Relaxed structures: F-43m BP(110) on Pnma GdScO3(100)

3 cells of BP(110) on 1 of GdScO3(100), with [1-1-2] along [001]; the film is strained by +0.9% and −1.7% in the plane and +0.3% along its normal. The learned potential PET-MAD placed the film on the substrate, for up to three pairs of terminations. DFT then relaxed up to 6 Å on each side of the interface, with the rest of the substrate held and the rest of the film rigid, and the same atoms of each slab alone.

The strained slab of F-43m BP(110) alone (42 B and 42 P atoms), relaxed in r2SCAN+rVV10:
84
Lattice="5.4513 0 0 0 7.9097 0 0 0 34.56" pbc="T T F"
P 2.838 2.057 6.689
P 4.655 4.693 6.689
P 1.022 7.33 6.689
B 2.698 0.196 7.172
B 4.515 2.832 7.172
B 0.88 5.469 7.172
B 0.193 0.068 8.435
P 0.203 2.021 8.446
B 2.01 2.704 8.435
P 2.019 4.657 8.445
B 3.827 5.34 8.435
P 3.837 7.293 8.445
P 2.912 2.037 10.045
P 4.729 4.673 10.046
P 1.095 7.31 10.045
B 2.917 0.067 10.066
B 4.734 2.704 10.066
B 1.099 5.341 10.066
B 0.196 0.064 11.658
P 0.191 2.034 11.662
B 2.013 2.701 11.658
P 2.007 4.671 11.662
B 3.83 5.337 11.658
P 3.825 7.307 11.662
B 2.921 0.065 13.264
P 2.913 2.035 13.264
B 4.738 2.701 13.264
P 4.731 4.672 13.264
B 1.103 5.338 13.264
P 1.096 7.308 13.264
B 0.195 0.065 14.87
P 0.188 2.035 14.869
B 2.012 2.701 14.87
P 2.005 4.672 14.869
B 3.829 5.338 14.87
P 3.822 7.308 14.869
B 2.921 0.065 16.475
P 2.913 2.035 16.474
B 4.738 2.701 16.475
P 4.731 4.672 16.474
B 1.103 5.338 16.475
P 1.096 7.308 16.474
B 0.195 0.065 18.08
P 0.188 2.035 18.08
B 2.012 2.701 18.08
P 2.005 4.672 18.08
B 3.829 5.338 18.08
P 3.822 7.308 18.08
B 2.921 0.065 19.686
P 2.913 2.035 19.685
B 4.738 2.701 19.686
P 4.731 4.672 19.685
B 1.103 5.338 19.686
P 1.096 7.308 19.685
B 0.195 0.065 21.291
P 0.188 2.035 21.29
B 2.012 2.701 21.291
P 2.005 4.672 21.29
B 3.829 5.338 21.291
P 3.822 7.308 21.29
B 2.921 0.065 22.896
P 2.913 2.035 22.896
B 4.738 2.701 22.896
P 4.731 4.672 22.896
B 1.103 5.338 22.896
P 1.096 7.308 22.896
B 0.196 0.069 24.49
P 0.188 2.039 24.506
B 2.013 2.705 24.49
P 2.005 4.676 24.506
B 3.83 5.342 24.49
P 3.822 7.313 24.506
B 2.925 0.069 26.129
P 2.936 2.023 26.105
B 4.742 2.705 26.129
P 4.753 4.66 26.105
B 1.108 5.342 26.129
P 1.118 7.297 26.105
B 5.44 0.195 27.386
B 1.806 2.832 27.386
B 3.623 5.468 27.386
P 0.132 2.054 27.862
P 1.95 4.69 27.862
P 3.767 7.327 27.862
